Relaxed point defects in Zr8N7 (C2/m)

Each is one defect in a periodic cell, named by the atoms that it adds and removes. Nearby atoms may have rearranged, and its site needn't be the most stable one. Unless it was free, the lattice is the bulk crystal's, which may come from another functional.

One interstitial N atom (N36Zr40), relaxed in r2SCAN with the lattice free:
76
Lattice="7.5083 3.244 -5.2917 -9.3567 0.0005 -5.2948 -5.6234 9.7397 0.001" pbc="T T T"
Zr -3.712 3.231 -9.253
Zr -3.731 9.714 -9.268
Zr -0.915 4.819 -9.232
Zr -3.777 6.471 -9.218
Zr -6.523 8.061 -9.22
Zr -6.535 11.382 -9.235
N -5.612 3.227 -7.942
N 0.014 3.23 -7.935
N -2.796 4.85 -7.938
N -5.623 6.472 -7.933
N 0.025 6.471 -7.94
N -8.417 8.088 -7.938
N -2.805 8.109 -7.938
N -5.599 9.725 -7.943
N -8.426 11.347 -7.938
N -2.81 11.346 -7.921
Zr -1.825 6.475 -6.654
Zr -10.319 8.067 -6.658
Zr -4.699 8.137 -6.656
Zr -7.445 9.726 -6.658
Zr -4.683 1.638 -6.645
Zr -7.441 3.229 -6.632
Zr -1.887 3.226 -6.624
Zr 3.783 3.231 -6.623
Zr -4.687 4.815 -6.641
Zr 0.941 4.869 -6.625
Zr -7.491 6.483 -6.609
Zr 0.934 8.059 -6.643
Zr -1.86 9.706 -6.629
Zr -4.681 11.329 -6.62
N -6.553 1.607 -5.293
N -3.743 3.226 -5.289
N 1.879 3.228 -5.291
N 4.672 4.848 -5.287
N -6.553 4.861 -5.293
N -0.914 4.85 -5.293
N -9.365 6.477 -5.292
N 1.878 6.457 -5.289
N -12.177 8.092 -5.291
N -6.553 8.105 -5.29
N -0.933 8.098 -5.291
N 4.688 8.091 -5.291
N -3.743 9.74 -5.293
N -6.537 11.349 -5.295
N -0.951 11.347 -5.289
N 1.878 12.971 -5.293
Zr -5.613 3.236 -3.971
Zr -0.025 3.226 -3.959
Zr 2.816 4.868 -3.962
Zr -0.005 6.491 -3.953
Zr -11.289 9.724 -3.952
Zr -2.806 11.327 -3.956
Zr -2.793 1.647 -3.941
Zr -2.796 4.808 -3.937
Zr -8.411 4.886 -3.927
Zr -5.672 6.471 -3.927
Zr -8.419 8.063 -3.94
Zr -2.799 8.138 -3.938
Zr -5.636 9.711 -3.948
Zr -0.04 9.721 -3.927
N 0.945 1.609 -2.665
N 0.945 4.851 -2.661
N -4.695 1.604 -2.626
N -1.873 3.229 -2.644
N -4.688 4.849 -2.642
N -7.503 6.48 -2.647
N -1.871 6.473 -2.643
N -4.685 8.104 -2.648
N -7.501 9.724 -2.645
N -1.89 9.726 -2.642
Zr -0.957 1.566 -1.35
Zr -3.701 6.481 -1.362
Zr -6.577 8.145 -1.352
Zr -3.738 3.242 -1.341
Zr -0.955 4.89 -1.35
Zr -3.761 9.717 -1.319
